Relaxed structures: LaFeCN

In LaFeCN, one Fe atom in 8 was replaced by Mn, Co or Ga. All runs used one cell of 32 atoms, in which the atoms and the lattice relaxed.

LaFeCN (P4/nmm), relaxed in r2SCAN+rVV10:
{"group": "P4/nmm", "origin": 2, "cell": {"a": 3.608, "c": 7.425}, "sites": [["C", "2c", 0.25, 0.25, 0.8671], ["Fe", "2a", 0.25, 0.75, 0], ["La", "2c", 0.25, 0.25, 0.3199], ["N", "2c", 0.25, 0.25, 0.6706]]}

LaFeCN (P4/nmm), relaxed in HSE06:
{"group": "P4/nmm", "origin": 2, "cell": {"a": 3.634, "c": 7.235}, "sites": [["C", "2c", 0.25, 0.25, 0.8761], ["Fe", "2a", 0.25, 0.75, 0], ["La", "2c", 0.25, 0.25, 0.3163], ["N", "2c", 0.25, 0.25, 0.6757]]}

Mn substituting for Fe in LaFeCN (P4/nmm), 1 in 8, spin-polarized, relaxed in PBEsol:
{"group": "I-4m2", "cell": {"a": 7.181, "c": 14.798}, "sites": [["C", "8i", 0, 0.2505, 0.5671], ["C", "8i", 0, 0.2512, 0.0683], ["Fe", "2b", 0, 0, 0.5], ["Fe", "4f", 0, 0.5, 0.0005], ["Fe", "8g", 0.2497, 0.2497, 0], ["La", "8i", 0, 0.2496, 0.839], ["La", "8i", 0, 0.2499, 0.3394], ["Mn", "2a", 0, 0, 0], ["N", "8i", 0, 0.2508, 0.6645], ["N", "8i", 0, 0.2517, 0.1659]]}

Mn substituting for Fe in LaFeCN (P4/nmm), 1 in 8, spin-polarized, relaxed in r2SCAN+rVV10:
{"group": "I-4m2", "cell": {"a": 7.174, "c": 15.593}, "sites": [["C", "8i", 0, 0.2443, 0.0796], ["C", "8i", 0, 0.2492, 0.5797], ["Fe", "2b", 0, 0, 0.5], ["Fe", "4f", 0, 0.5, 0.5006], ["Fe", "8g", 0.2474, 0.2474, 0.5], ["La", "8i", 0, 0.2495, 0.8378], ["La", "8i", 0, 0.2508, 0.3378], ["Mn", "2a", 0, 0, 0], ["N", "8i", 0, 0.2494, 0.6701], ["N", "8i", 0, 0.2502, 0.1704]]}

Mn substituting for Fe in LaFeCN (P4/nmm), 1 in 8, spin-polarized, relaxed in HSE06 (doubtful):
{"group": "I-4m2", "cell": {"a": 7.239, "c": 15.701}, "sites": [["C", "8i", 0, 0.2504, 0.583], ["C", "8i", 0, 0.2504, 0.0817], ["Fe", "2b", 0, 0, 0.5], ["Fe", "4f", 0, 0.5, 0.5005], ["Fe", "8g", 0.2451, 0.2451, 0.5], ["La", "8i", 0, 0.2501, 0.3366], ["La", "8i", 0, 0.252, 0.8367], ["Mn", "2a", 0, 0, 0], ["N", "8i", 0, 0.2488, 0.1707], ["N", "8i", 0, 0.2489, 0.6719]]}

Co substituting for Fe in LaFeCN (P4/nmm), 1 in 8, relaxed in r2SCAN:
{"group": "I-4m2", "cell": {"a": 7.25, "c": 14.823}, "sites": [["C", "8i", 0, 0.2505, 0.5657], ["C", "8i", 0, 0.255, 0.066], ["Co", "2a", 0, 0, 0], ["Fe", "2b", 0, 0, 0.5], ["Fe", "4f", 0, 0.5, 0.0001], ["Fe", "8g", 0.2491, 0.2491, 0], ["La", "8i", 0, 0.2493, 0.3403], ["La", "8i", 0, 0.25, 0.8408], ["N", "8i", 0, 0.2499, 0.1637], ["N", "8i", 0, 0.2502, 0.6642]]}

Co substituting for Fe in LaFeCN (P4/nmm), 1 in 8, relaxed in PBEsol:
{"group": "I-4m2", "cell": {"a": 7.207, "c": 14.629}, "sites": [["C", "8i", 0, 0.2504, 0.566], ["C", "8i", 0, 0.2544, 0.0661], ["Co", "2a", 0, 0, 0], ["Fe", "2b", 0, 0, 0.5], ["Fe", "4f", 0, 0.5, 0.5], ["Fe", "8g", 0.2493, 0.2493, 0], ["La", "8i", 0, 0.2495, 0.3397], ["La", "8i", 0, 0.2501, 0.84], ["N", "8i", 0, 0.2497, 0.1642], ["N", "8i", 0, 0.2501, 0.6647]]}

Co substituting for Fe in LaFeCN (P4/nmm), 1 in 8, relaxed in r2SCAN+rVV10:
{"group": "I-4m2", "cell": {"a": 7.234, "c": 14.763}, "sites": [["C", "8i", 0, 0.2504, 0.5658], ["C", "8i", 0, 0.2548, 0.0661], ["Co", "2a", 0, 0, 0], ["Fe", "2b", 0, 0, 0.5], ["Fe", "4f", 0, 0.5, 0.0001], ["Fe", "8g", 0.2491, 0.2491, 0], ["La", "8i", 0, 0.2493, 0.34], ["La", "8i", 0, 0.25, 0.8406], ["N", "8i", 0, 0.2499, 0.1642], ["N", "8i", 0, 0.2502, 0.6646]]}

Co substituting for Fe in LaFeCN (P4/nmm), 1 in 8, relaxed in HSE06:
{"group": "I-4m2", "cell": {"a": 7.305, "c": 14.305}, "sites": [["C", "8i", 0, 0.2505, 0.5609], ["C", "8i", 0, 0.2565, 0.0614], ["Co", "2a", 0, 0, 0], ["Fe", "2b", 0, 0, 0.5], ["Fe", "4f", 0, 0.5, 0.5001], ["Fe", "8g", 0.2486, 0.2486, 0], ["La", "8i", 0, 0.2493, 0.342], ["La", "8i", 0, 0.2499, 0.8424], ["N", "8i", 0, 0.25, 0.1615], ["N", "8i", 0, 0.2503, 0.6617]]}

Ga substituting for Fe in LaFeCN (P4/nmm), 1 in 8, spin-polarized, relaxed in PBEsol:
{"group": "I-4m2", "cell": {"a": 7.199, "c": 14.915}, "sites": [["C", "8i", 0, 0.2511, 0.5677], ["C", "8i", 0, 0.27, 0.0737], ["Fe", "2b", 0, 0, 0.5], ["Fe", "4f", 0, 0.5, 0.0017], ["Fe", "8g", 0.2494, 0.2494, 0.5], ["Ga", "2a", 0, 0, 0], ["La", "8i", 0, 0.2475, 0.3388], ["La", "8i", 0, 0.2523, 0.8378], ["N", "8i", 0, 0.2521, 0.6648], ["N", "8i", 0, 0.2531, 0.1678]]}

Ga substituting for Fe in LaFeCN (P4/nmm), 1 in 8, spin-polarized, relaxed in r2SCAN+rVV10:
{"group": "I-4m2", "cell": {"a": 7.217, "c": 15.6}, "sites": [["C", "8i", 0, 0.2524, 0.58], ["C", "8i", 0, 0.2627, 0.0812], ["Fe", "2b", 0, 0, 0.5], ["Fe", "4f", 0, 0.5, 0.5], ["Fe", "8g", 0.2438, 0.2438, 0.5], ["Ga", "2a", 0, 0, 0], ["La", "8i", 0, 0.2493, 0.3371], ["La", "8i", 0, 0.2502, 0.8375], ["N", "8i", 0, 0.2515, 0.6705], ["N", "8i", 0, 0.2517, 0.1715]]}

Ga substituting for Fe in LaFeCN (P4/nmm), 1 in 8, spin-polarized, relaxed in HSE06 (doubtful):
{"group": "I-4m2", "cell": {"a": 7.268, "c": 15.729}, "sites": [["C", "8i", 0, 0.2568, 0.5845], ["C", "8i", 0, 0.2597, 0.0825], ["Fe", "2b", 0, 0, 0.5], ["Fe", "4f", 0, 0.5, 0.5019], ["Fe", "8g", 0.2414, 0.2414, 0.5], ["Ga", "2a", 0, 0, 0], ["La", "8i", 0, 0.2499, 0.8364], ["La", "8i", 0, 0.2507, 0.3366], ["N", "8i", 0, 0.2493, 0.1721], ["N", "8i", 0, 0.2504, 0.673]]}
